Relaxed point defects in Ho5Tl4 (P63/mcm)

Each is one defect in a periodic cell, named by the atoms that it adds and removes. Nearby atoms may have rearranged, and its site needn't be the most stable one. Unless it was free, the lattice is the bulk crystal's, which may come from another functional.

One Tl vacancy (Ho30Tl23), relaxed in PBEsol:
53
Lattice="9.1354 0 -6.5439 -4.5677 7.9115 -6.5439 4.5677 7.9115 6.5439" pbc="T T T"
Tl 4.568 7.912 -9.885
Ho 5.895 5.612 -8.217
Ho 1.912 7.912 -8.217
Ho 5.895 10.211 -8.217
Tl 7.431 2.951 -8.147
Tl -1.16 7.912 -8.147
Tl 7.431 12.872 -8.147
Tl 4.568 7.912 -6.59
Ho 4.58 2.63 -6.544
Ho -0.012 5.281 -6.544
Ho 7.858 2.213 -4.998
Ho -2.012 7.912 -4.998
Ho 7.858 13.61 -4.998
Tl 1.706 2.955 -4.862
Tl 6.291 4.926 -4.905
Ho 3.252 5.632 -4.931
Tl 1.121 7.912 -4.905
Ho 7.2 7.912 -4.931
Tl 10.291 7.912 -4.862
Ho 3.252 10.191 -4.931
Tl 6.291 10.897 -4.905
Tl 1.706 12.868 -4.862
Ho 4.568 2.64 -3.272
Ho 0.002 5.276 -3.272
Ho 9.133 5.276 -3.272
Tl 4.568 7.912 -3.272
Ho 0.002 10.547 -3.272
Ho 9.133 10.547 -3.272
Ho 4.568 13.183 -3.272
Tl 7.429 2.955 -1.682
Tl -1.156 7.912 -1.682
Tl 7.429 12.868 -1.682
Tl 2.844 4.926 -1.639
Ho 5.884 5.632 -1.613
Ho 1.936 7.912 -1.613
Tl 8.015 7.912 -1.639
Ho 5.884 10.191 -1.613
Tl 2.844 10.897 -1.639
Ho 1.278 2.213 -1.546
Ho 11.147 7.912 -1.546
Ho 1.278 13.61 -1.546
Ho 4.556 2.63 0
Ho 0 5.26 0
Ho 9.147 5.281 0
Tl 4.568 7.912 0.046
Ho 0 10.563 0
Tl 1.704 2.951 1.603
Tl 10.295 7.912 1.603
Tl 1.704 12.872 1.603
Ho 3.24 5.612 1.673
Ho 7.223 7.912 1.673
Ho 3.24 10.211 1.673
Tl 4.568 7.912 3.341
